Relaxed structures: C2/c SrAl4O7(100) on C2/c CaAl4O7(100)

1 cell of SrAl4O7(100) on 1 of CaAl4O7(100), with [001] along [001]; the film is strained by −1.7% and −1.7% in the plane and +1.4% along its normal. The learned potential PET-MAD placed the film on the substrate, for up to three pairs of terminations. DFT then relaxed up to 6 Å on each side of the interface, with the rest of the substrate held and the rest of the film rigid, and the same atoms of each slab alone.

The interface (48 Al, 6 Ca, 84 O and 6 Sr atoms), relaxed in r2SCAN+rVV10:
144
Lattice="5.441 0 0 0 8.8619 0 0 0 50.4" pbc="T T F"
O 3.194 8.642 6.874
Ca 4.058 6.538 7.288
O 3.003 4.479 7.694
O 4.976 2.255 7.759
Al 4.218 0.773 7.945
O 0.117 5.064 7.925
Al 1.886 8.493 8.135
Al 4.449 3.763 8.346
Al 1.705 5.212 8.551
O 2.229 6.866 8.562
O 0.091 8.486 8.593
O 2.783 0.875 9.031
O 4.25 3.864 10.186
O 1.527 4.707 10.238
Al 0.106 8.076 10.482
Al 2.832 0.796 10.768
O 4.891 6.548 10.984
Al 5.406 4.893 11.092
O 4.463 0.391 11.201
Al 2.738 3.845 11.165
O 1.686 8.389 11.168
O 2.262 2.237 11.484
Ca 0.402 1.705 12.619
O 0.402 4.14 12.619
O 3.123 4.722 12.619
Ca 3.123 7.157 12.619
O 1.822 0.466 14.03
O 4.542 8.396 14.03
O 4.116 2.263 14.079
Al 3.604 3.909 14.096
Al 0.884 4.953 14.096
O 1.395 6.599 14.079
Al 3.436 0.766 14.625
Al 0.715 8.095 14.625
O 2.036 3.926 14.988
O 4.756 4.936 14.988
O 3.329 0.505 16.393
O 0.608 8.357 16.393
Al 1.929 3.664 16.756
Al 4.649 5.197 16.756
Al 1.76 0.522 17.285
O 1.249 2.168 17.302
O 3.97 6.694 17.302
Al 4.481 8.34 17.285
O 3.543 3.965 17.35
O 0.822 4.897 17.35
O 4.962 0.291 18.762
Ca 4.962 2.726 18.762
Ca 2.242 6.136 18.762
O 2.242 8.571 18.762
Al 2.72 0.521 20.242
O 3.239 2.166 20.232
O 0.945 3.96 20.18
O 3.668 4.897 20.164
O 0.516 6.691 20.207
Al 5.438 8.333 20.235
Al 2.563 3.669 20.773
Al 5.28 5.198 20.766
O 1.147 0.496 21.127
O 3.873 8.352 21.139
O 2.479 3.967 22.537
O 5.187 4.976 22.541
Al 1.034 0.772 22.889
Al 3.755 8.097 22.912
O 0.422 2.305 23.398
Al 0.914 3.952 23.425
Al 3.624 4.99 23.438
O 2.617 0.425 23.511
O 3.073 6.617 23.488
O 5.354 8.437 23.538
O 4.056 4.21 24.932
O 1.336 4.731 24.934
Sr 4.113 1.697 25
Ca 1.38 7.228 24.992
Al 1.751 3.944 26.439
Al 4.481 4.988 26.427
O 2.871 8.452 26.444
O 0.17 0.39 26.469
O 2.3 2.318 26.533
O 5.096 6.591 26.454
Al 1.743 0.779 27.085
Al 4.461 8.076 27.066
O 0.168 3.926 27.308
O 2.905 4.999 27.31
O 4.379 8.311 28.842
O 1.664 0.529 28.853
Al 0.071 3.647 29.074
Al 2.796 5.208 29.084
O 4.934 2.123 29.634
Al 0.082 0.515 29.713
O 1.641 4.048 29.708
O 4.36 4.798 29.723
O 2.217 6.724 29.662
Al 2.805 8.33 29.72
O 3.156 0.213 31.247
Sr 3.157 2.774 31.247
Sr 0.436 6.079 31.247
O 0.436 8.64 31.246
Al 0.787 0.528 32.774
O 1.376 2.132 32.849
O 4.678 4.052 32.777
O 1.959 4.8 32.775
O 4.094 6.721 32.846
Al 3.508 8.326 32.775
Al 0.802 3.653 33.417
Al 3.523 5.2 33.417
O 4.654 0.524 33.645
O 1.932 8.33 33.645
O 0.711 3.899 35.186
O 3.431 4.954 35.186
Al 4.562 0.77 35.415
Al 1.841 8.082 35.413
O 3.989 2.29 35.984
O 1.268 6.562 35.983
O 0.686 0.369 36.056
Al 4.576 3.894 36.056
Al 1.856 4.959 36.056
O 3.407 8.482 36.052
Sr 2.207 1.648 37.585
O 2.207 4.209 37.584
O 4.927 4.644 37.584
Sr 4.928 7.205 37.584
O 2.981 6.619 38.824
Al 2.459 5.022 39.085
O 0.953 8.58 39.122
O 3.734 0.402 39.173
Al 5.235 3.968 39.166
O 0.38 2.358 39.365
Al 2.533 8.068 39.593
Al 5.27 0.809 39.893
O 3.653 4.102 39.988
O 0.935 5.051 40.04
O 2.563 7.988 41.323
Al 3.522 3.655 41.699
O 5.261 0.392 41.78
O 3.072 1.986 41.858
Al 0.784 5.14 41.879
Al 3.461 0.355 42.237
O 5.101 3.876 42.321
Al 1.138 8.084 42.413
O 2.245 4.454 42.527
O 0.309 6.636 42.541
Sr 1.158 2.366 43.294
O 2.195 0.132 43.525

The strained slab of C2/c SrAl4O7(100) alone (24 Al, 42 O and 6 Sr atoms), relaxed in r2SCAN+rVV10:
72
Lattice="5.441 0 0 0 8.8619 0 0 0 32" pbc="T T F"
O 3.185 4.279 6.893
Sr 4.189 2.041 7.118
O 5.06 6.651 7.87
O 3.116 8.83 7.887
Al 4.238 5.199 8.002
O 0.261 0.546 8.079
Al 1.919 4.062 8.184
Al 4.578 8.146 8.533
O 2.289 2.43 8.557
O 0.117 4.029 8.639
Al 1.834 0.764 8.714
O 2.812 5.296 9.092
O 1.704 0.318 10.422
O 4.426 8.236 10.369
Al 0.096 3.608 10.525
Al 2.835 5.218 10.823
O 4.984 2.061 11.05
O 1.635 4.018 11.233
Al 0.126 0.45 11.252
O 4.413 4.703 11.29
Al 2.901 8.267 11.33
O 2.378 6.669 11.581
O 3.159 0.213 12.83
Sr 3.16 2.774 12.83
Sr 0.439 6.079 12.831
O 0.439 8.64 12.83
Al 0.79 0.528 14.358
O 1.379 2.132 14.432
O 4.681 4.052 14.36
O 1.962 4.8 14.359
O 4.097 6.721 14.429
Al 3.511 8.326 14.359
Al 0.805 3.653 15
Al 3.526 5.2 15
O 4.657 0.524 15.229
O 1.935 8.33 15.229
O 0.714 3.899 16.769
O 3.434 4.954 16.769
Al 4.565 0.77 16.998
Al 1.844 8.082 16.997
O 0.689 0.369 17.639
O 3.992 2.29 17.567
Al 4.579 3.894 17.639
Al 1.859 4.959 17.64
O 1.27 6.562 17.566
O 3.409 8.482 17.635
Sr 2.21 1.648 19.168
O 2.21 4.209 19.168
O 4.929 4.644 19.168
Sr 4.931 7.205 19.168
O 2.984 6.619 20.407
Al 5.238 3.968 20.749
Al 2.462 5.022 20.668
O 0.956 8.58 20.706
O 3.737 0.402 20.757
O 0.383 2.358 20.948
Al 2.535 8.068 21.177
Al 5.273 0.809 21.476
O 3.655 4.102 21.571
O 0.938 5.051 21.624
O 2.566 7.988 22.906
Al 3.525 3.655 23.282
O 5.264 0.392 23.364
O 3.075 1.986 23.441
Al 0.787 5.14 23.463
Al 3.464 0.355 23.821
O 5.104 3.876 23.904
Al 1.141 8.084 23.996
O 2.248 4.454 24.11
O 0.312 6.636 24.125
Sr 1.161 2.366 24.878
O 2.198 0.132 25.109
